Relaxed structures from a DFT study of interstitial H in amorphous In-Ga oxide (In:Ga = 1:1)

They can include metastable forms and reference structures, such as a clean host or a free molecule. Learned potentials proposed many of the starting structures, and made any amorphous part.

A periodic cell (Ga36HIn36O108, charge -1), relaxed in HSE06:
181
Lattice="13.2129 0 0 0 13.2129 0 0 0 13.2129" pbc="T T T"
O 12.005 11.608 0.009
In 5.755 5.574 0.088
O 1.244 3.439 0.192
O 9.049 12.101 0.223
O 5.762 0.047 0.272
O 9.055 3.328 0.251
Ga 0.234 4.974 0.421
In 8.227 8.203 0.374
Ga 12.74 0.062 0.49
In 4.744 2.018 0.605
In 9.746 5.297 0.638
O 2.869 0.899 0.67
O 11.188 1.136 0.677
O 6.331 3.486 0.697
O 10.292 7.404 0.784
In 0.068 10.146 0.89
Ga 3.029 6.336 0.977
O 11.828 4.617 1.184
In 3.217 9.578 1.165
O 1.366 5.918 1.603
O 9.127 9.62 1.744
Ga 2.483 12.631 1.732
Ga 6.713 0.077 1.848
O 3.683 3.47 1.786
O 4.702 6.121 1.838
O 0.641 12.266 1.806
O 8.265 1.174 1.923
In 11.66 2.731 1.906
Ga 9.041 11.435 1.913
O 0.084 1.494 2.046
In 1.898 2.495 1.996
O 7.257 7.353 2.021
O 3.784 11.428 2.147
In 7.615 3.214 2.344
Ga 10.487 8.497 2.285
O 1.416 9.241 2.33
O 8.821 4.898 2.422
O 5.562 1.293 2.613
O 11.936 9.563 2.632
O 4.521 8.863 2.652
Ga 5.626 7.466 2.827
O 7.372 11.863 2.797
O 10.261 12.261 3.058
O 2.461 0.504 3.342
Ga 4.265 4.269 3.34
Ga 1.241 5.441 3.4
O 0.708 3.7 3.518
O 10.039 7.372 3.631
In 0.368 0.332 3.726
O 10.832 2.313 3.7
O 6.083 4.171 3.655
In 8.236 6.341 3.745
In 9.358 0.823 3.79
In 4.707 10.598 3.802
O 3.034 5.584 3.934
O 13.173 6.592 3.988
In 0.553 8.628 4.082
In 4.366 0.98 4.26
In 11.265 10.77 4.255
O 8.383 2.757 4.35
O 3.478 2.86 4.393
O 6.327 6.967 4.495
O 6.405 9.739 4.656
In 11.32 6.377 4.917
O 9.373 10.353 4.871
O 12.751 12.074 4.865
In 7.499 11.51 5.022
Ga 10.13 3.389 5.132
O 5.192 12.414 5.05
O 9.419 5.223 5.262
O 11.954 8.763 5.267
O 0.177 1.548 5.413
Ga 0.327 3.401 5.45
O 2.164 7.637 5.359
O 8.509 0.021 5.496
In 6.791 3.522 5.507
O 11.851 4.344 5.537
O 3.727 10.331 5.574
Ga 6.493 8.312 5.806
O 1.022 10.054 5.768
Ga 2.84 5.964 5.882
O 5.204 2.126 6.077
O 1.868 4.308 6.086
Ga 3.585 3.256 6.199
O 4.507 4.929 6.277
O 8.279 7.898 6.318
Ga 2.54 9.171 6.267
Ga 0.734 11.755 6.314
O 10.326 1.964 6.443
Ga 9.074 9.557 6.47
Ga 4.176 11.837 6.648
O 2.372 12.637 6.662
O 7.193 5.079 6.929
O 7.602 10.531 6.931
O 7.564 2.305 7.043
O 11.111 6.775 7.031
Ga 11.929 8.497 7.101
Ga 8.885 0.826 7.22
In 12.19 1.234 7.159
O 5.439 7.713 7.244
In 8.966 6.241 7.359
O 13.188 3.188 7.488
Ga 5.567 5.85 7.515
O 10.549 9.699 7.549
Ga 5.955 1.3 7.648
O 12.95 12.477 7.647
O 4.499 0.149 7.815
O 2.998 2.548 7.841
O 2.749 6.132 7.761
In 11.806 4.715 7.864
O 2.85 8.801 7.999
O 4.866 10.749 7.991
Ga 2.756 0.677 8.09
O 7.242 13.175 8.124
O 0.107 8.581 8.213
O 10.188 12.881 8.157
O 9.763 4.587 8.271
In 1.735 4.162 8.526
Ga 1.577 7.406 8.45
O 0.327 5.77 8.614
Ga 4.614 9.011 8.596
In 7.914 3.583 8.692
Ga 10.301 11.144 8.757
In 6.772 11.173 8.777
O 8.95 1.757 9.114
O 12.088 1.39 9.241
O 5.939 5.188 9.191
O 6.075 2.275 9.303
O 8.718 10.642 9.541
O 1.821 0.375 9.597
O 8.193 6.92 9.563
O 6.244 9.209 9.64
In 0.035 12.414 9.737
Ga 10.432 0.986 9.881
O 11.96 4.437 10.063
O 11.498 10.705 10.089
In 7.517 0.613 10.241
In 4.79 3.637 10.214
O 3.107 4.875 10.204
O 1.135 10.693 10.2
O 1.422 7.445 10.32
Ga 13.032 6.042 10.433
In 8.348 8.808 10.363
O 3.837 8.883 10.435
In 13.032 9.133 10.418
O 1.398 3.025 10.513
O 11.816 7.427 10.454
O 8.447 4.256 10.674
Ga 7.071 5.934 10.726
O 6.429 12.154 10.685
Ga 10.303 4.313 10.882
In 12.744 2.405 10.977
H 12.117 12.893 10.97
O 9.593 13.073 11.072
In 3.25 6.901 11.222
O 10.685 2.471 11.31
In 2.83 10.609 11.321
Ga 5.523 8.929 11.429
O 3.657 12.529 11.445
O 5.456 6.99 11.516
In 2.404 0.946 11.62
O 6.151 4.395 11.585
O 3.782 2.57 11.855
Ga 2.283 4.04 11.865
O 0.71 5.472 11.949
O 9.821 9.06 11.891
O 7.574 1.617 12.013
O 10.609 5.743 12.043
In 10.386 11.207 11.954
O 7.211 9.13 12.124
Ga 5.318 12.081 12.138
Ga 11.107 7.697 12.201
O 0.419 0.904 12.272
Ga 7.598 3.414 12.303
O 4.752 10.316 12.502
O 12.605 8.793 12.587
O 3.491 5.293 12.731
O 7.752 6.173 12.702
In 9.344 1.02 13.014
O 3.129 7.863 13.202
O 1.934 10.704 13.188

A periodic cell (Ga36HIn36O108, charge -1), relaxed in r2SCAN:
181
Lattice="13.2129 0 0 0 13.2129 0 0 0 13.2129" pbc="T T T"
O 3.061 7.869 0.008
O 1.133 3.26 0.059
O 2.013 10.872 0.097
In 5.767 5.566 0.191
O 8.908 12.024 0.188
O 5.739 0.049 0.288
O 8.959 3.261 0.302
O 11.183 1.189 0.389
Ga 0.168 4.84 0.363
In 8.192 8.083 0.381
Ga 12.617 13.193 0.415
In 9.766 5.221 0.467
O 2.758 0.839 0.578
In 4.69 1.987 0.608
O 6.269 3.477 0.727
O 10.315 7.361 0.713
O 11.734 4.373 0.917
In 0.038 10.134 0.867
Ga 2.936 6.308 0.958
In 3.229 9.553 1.238
O 1.312 5.734 1.58
Ga 2.387 12.494 1.568
O 9.062 9.5 1.731
O 3.567 3.427 1.773
O 0.496 12.235 1.765
Ga 6.625 0.031 1.91
O 8.174 1.109 1.922
O 4.573 6.073 1.895
Ga 8.923 11.319 1.877
O 13.151 1.492 2.02
In 1.799 2.41 1.992
O 7.104 7.229 1.969
In 11.381 2.593 2.058
Ga 10.495 8.43 2.235
O 3.774 11.432 2.176
In 7.584 3.197 2.348
O 8.766 4.972 2.332
O 1.406 9.202 2.308
O 5.473 1.28 2.615
O 11.943 9.492 2.584
O 4.516 8.845 2.733
O 7.234 11.732 2.768
Ga 5.531 7.384 2.887
O 10.208 12.102 2.948
H 10.03 4.485 3.06
O 2.369 0.483 3.227
Ga 4.187 4.224 3.327
Ga 1.17 5.368 3.41
O 10.849 4.139 3.545
O 0.697 3.628 3.628
O 6.02 4.178 3.621
O 10.025 7.356 3.623
In 0.293 0.315 3.702
In 9.638 0.878 3.675
In 8.207 6.37 3.747
In 4.843 10.637 3.777
O 13.147 6.587 3.931
O 2.965 5.546 3.973
In 0.561 8.603 4.089
In 4.254 0.933 4.244
In 11.274 10.725 4.199
O 8.419 2.912 4.334
O 3.392 2.83 4.414
O 6.318 6.964 4.544
O 6.494 9.767 4.734
In 11.32 6.35 4.926
O 9.406 10.296 4.869
O 12.723 12.049 4.878
In 7.614 11.544 5.015
O 5.224 12.433 5.035
Ga 10.055 3.57 5.2
O 8.563 0.119 5.328
O 11.967 8.738 5.282
O 0.043 1.521 5.426
Ga 0.326 3.356 5.549
In 6.732 3.646 5.527
O 9.336 5.352 5.459
O 2.092 7.593 5.465
O 3.805 10.29 5.542
O 1.067 10.067 5.724
O 11.96 4.447 5.792
Ga 6.524 8.322 5.846
Ga 2.858 5.919 5.885
O 5.201 2.103 6.036
Ga 3.6 3.218 6.222
O 4.596 4.844 6.198
Ga 2.581 9.18 6.248
O 1.874 4.287 6.259
Ga 0.757 11.759 6.301
O 10.348 2.099 6.364
O 8.294 7.953 6.403
Ga 9.165 9.573 6.51
Ga 4.245 11.807 6.609
O 2.432 12.635 6.586
O 7.585 2.333 6.973
O 7.803 10.685 6.99
Ga 8.909 0.881 7.067
O 7.133 5.08 7.143
O 11.119 6.818 7.107
Ga 11.997 8.501 7.128
In 12.1 1.123 7.253
O 5.475 7.782 7.282
In 8.936 6.289 7.488
Ga 5.977 1.306 7.578
O 13.159 3.019 7.636
Ga 5.273 5.919 7.622
O 10.636 9.733 7.62
O 3.17 6.258 7.736
O 13.049 12.457 7.7
O 4.567 0.106 7.81
O 10.294 12.945 7.797
O 3.07 2.485 7.882
In 11.932 4.814 7.882
O 2.883 8.91 8.014
O 4.977 10.753 7.955
O 7.301 0.009 8.077
Ga 2.816 0.608 8.054
O 0.214 8.588 8.211
Ga 1.759 7.403 8.412
O 9.873 4.671 8.546
O 0.594 5.777 8.529
In 1.664 3.906 8.634
Ga 4.679 9.045 8.588
In 7.885 3.609 8.655
Ga 10.403 11.316 8.662
In 6.861 11.219 8.781
O 9 1.802 9.04
O 6.093 2.317 9.243
O 5.733 5.355 9.309
O 12.125 1.111 9.542
O 1.9 0.335 9.567
O 8.207 6.927 9.575
O 6.347 9.259 9.65
O 8.891 10.791 9.638
In 0.086 12.508 9.853
O 12.148 4.542 10.034
Ga 10.39 1.291 10.079
O 11.64 11.115 10.06
In 7.517 0.675 10.175
In 4.777 3.634 10.211
O 3.026 4.809 10.192
O 1.539 7.457 10.296
In 8.429 8.85 10.306
Ga 0.012 6.107 10.39
O 11.941 7.455 10.372
O 3.927 8.905 10.436
In 13.111 9.179 10.379
O 1.167 10.767 10.355
Ga 10.282 4.564 10.526
O 1.393 2.869 10.588
O 8.353 4.291 10.651
Ga 7.031 5.93 10.733
O 6.51 12.168 10.686
O 9.609 13.208 11.108
In 12.72 2.481 11.244
O 10.662 2.774 11.21
In 3.339 6.894 11.232
Ga 5.617 8.967 11.441
In 2.912 10.619 11.392
O 3.734 12.539 11.403
In 2.4 0.924 11.583
O 6.087 4.414 11.629
O 5.496 7.043 11.627
O 9.962 9.094 11.737
O 10.518 5.859 11.85
O 3.789 2.558 11.856
Ga 2.302 4.01 11.87
In 10.24 11.235 11.86
O 0.288 0.53 11.984
O 7.49 1.628 11.976
O 0.782 5.463 11.962
Ga 11.164 7.697 12.123
O 7.328 9.146 12.114
Ga 5.382 12.103 12.129
Ga 7.555 3.422 12.283
O 12.701 8.751 12.548
O 4.824 10.325 12.528
O 3.493 5.279 12.731
O 7.775 6.111 12.707
In 9.172 0.952 13.127
O 11.913 11.537 13.113

A periodic cell (Ga36HIn36O108, charge -1), relaxed in HSE06:
181
Lattice="13.2129 0 0 0 13.2129 0 0 0 13.2129" pbc="T T T"
O 3.063 7.863 0.035
O 1.174 3.277 0.081
O 2.006 10.816 0.102
In 5.744 5.532 0.165
O 8.933 12.026 0.185
O 5.745 0.057 0.268
O 8.962 3.278 0.295
O 11.169 1.173 0.416
Ga 0.178 4.828 0.373
In 8.17 8.067 0.392
Ga 12.621 13.203 0.399
In 9.775 5.221 0.469
O 2.763 0.836 0.59
In 4.683 1.983 0.613
O 6.267 3.462 0.724
O 10.289 7.37 0.697
O 11.741 4.372 0.927
In 0.03 10.138 0.869
Ga 2.95 6.295 0.966
In 3.183 9.531 1.286
O 1.322 5.737 1.587
Ga 2.385 12.512 1.603
O 9.053 9.501 1.716
O 0.502 12.259 1.742
O 3.574 3.412 1.798
Ga 6.623 0.035 1.896
O 8.157 1.127 1.913
O 4.606 6.089 1.87
Ga 8.923 11.316 1.866
O 13.15 1.515 2.039
In 1.799 2.413 1.984
O 7.144 7.269 2.013
In 11.373 2.588 2.058
Ga 10.481 8.435 2.223
O 3.737 11.411 2.202
In 7.588 3.215 2.343
O 8.769 4.976 2.33
O 1.37 9.209 2.341
O 5.442 1.248 2.602
O 11.913 9.51 2.561
O 4.523 8.846 2.74
O 7.245 11.744 2.755
Ga 5.551 7.39 2.883
O 10.187 12.095 2.961
H 10.04 4.486 3.066
O 2.354 0.493 3.239
Ga 4.186 4.194 3.355
Ga 1.184 5.369 3.414
O 10.848 4.135 3.548
O 0.721 3.633 3.64
O 6.013 4.149 3.636
O 10.051 7.345 3.61
In 0.285 0.341 3.705
In 9.632 0.877 3.653
In 8.231 6.38 3.741
In 4.822 10.63 3.797
O 2.979 5.535 3.976
O 13.167 6.58 3.96
In 0.573 8.59 4.122
In 4.247 0.932 4.239
In 11.282 10.726 4.181
O 8.411 2.932 4.335
O 3.397 2.812 4.442
O 6.346 6.972 4.54
O 6.481 9.783 4.752
O 12.755 12.032 4.838
In 11.331 6.351 4.93
O 9.431 10.278 4.871
In 7.656 11.523 4.985
O 5.175 12.438 5.022
Ga 10.048 3.571 5.194
O 8.562 0.116 5.305
O 11.984 8.737 5.281
O 0.024 1.533 5.427
Ga 0.325 3.365 5.55
In 6.741 3.633 5.533
O 9.347 5.364 5.453
O 2.117 7.597 5.458
O 3.786 10.294 5.549
O 11.964 4.455 5.799
Ga 6.532 8.32 5.848
O 1.061 10.055 5.76
Ga 2.86 5.916 5.891
O 5.21 2.117 6.054
Ga 3.607 3.219 6.239
O 4.588 4.85 6.213
O 1.875 4.287 6.262
Ga 2.581 9.176 6.267
Ga 0.757 11.76 6.289
O 10.343 2.104 6.362
O 8.292 7.967 6.438
Ga 9.173 9.58 6.52
Ga 4.237 11.812 6.608
O 2.424 12.628 6.603
Ga 8.903 0.875 7.049
O 7.591 2.33 6.979
O 7.822 10.713 6.969
O 7.144 5.066 7.143
O 11.124 6.822 7.1
Ga 12.005 8.504 7.129
In 12.089 1.139 7.245
O 5.479 7.781 7.283
In 8.934 6.284 7.481
Ga 5.975 1.308 7.586
O 13.15 3.028 7.644
Ga 5.276 5.922 7.627
O 10.653 9.746 7.607
O 3.163 6.265 7.736
O 13.042 12.477 7.671
O 4.559 0.112 7.804
O 10.283 12.95 7.79
O 3.048 2.477 7.877
In 11.932 4.822 7.881
O 4.99 10.754 7.938
O 2.89 8.901 8.024
O 7.297 0.016 8.075
Ga 2.811 0.604 8.062
O 0.214 8.562 8.225
Ga 1.765 7.394 8.429
O 9.871 4.682 8.54
O 0.597 5.762 8.548
In 1.663 3.904 8.633
Ga 4.681 9.056 8.593
In 7.892 3.604 8.652
Ga 10.394 11.323 8.658
In 6.866 11.225 8.76
O 8.989 1.8 9.049
O 6.088 2.323 9.243
O 5.739 5.344 9.303
O 12.111 1.089 9.525
O 1.889 0.335 9.573
O 8.197 6.939 9.582
O 8.874 10.773 9.595
O 6.34 9.276 9.65
In 0.092 12.487 9.81
O 12.131 4.547 10.024
O 11.636 11.139 10.047
Ga 10.379 1.274 10.074
In 7.512 0.681 10.168
In 4.78 3.634 10.216
O 3.035 4.792 10.192
O 1.548 7.443 10.31
In 8.423 8.857 10.306
Ga 0.011 6.093 10.398
O 11.961 7.452 10.391
O 3.92 8.911 10.444
In 13.135 9.158 10.4
O 1.161 10.759 10.372
Ga 10.276 4.565 10.526
O 1.388 2.88 10.581
O 8.351 4.295 10.641
Ga 7.024 5.934 10.729
O 6.491 12.193 10.656
O 9.614 13.192 11.106
In 12.716 2.469 11.159
O 10.677 2.764 11.187
In 3.34 6.908 11.253
Ga 5.617 8.971 11.434
In 2.909 10.612 11.416
O 3.706 12.536 11.418
In 2.389 0.922 11.593
O 6.093 4.398 11.62
O 5.484 7.04 11.611
O 9.979 9.121 11.696
O 3.779 2.549 11.857
Ga 2.302 4.008 11.867
O 10.502 5.862 11.85
In 10.271 11.241 11.863
O 0.285 0.567 11.984
O 7.53 1.633 11.962
O 0.773 5.442 11.963
Ga 11.15 7.711 12.117
O 7.333 9.105 12.108
Ga 5.374 12.116 12.106
Ga 7.568 3.424 12.276
O 4.846 10.342 12.497
O 12.687 8.759 12.556
O 3.495 5.283 12.726
O 7.74 6.098 12.723
In 9.175 0.944 13.127
O 11.931 11.544 13.104
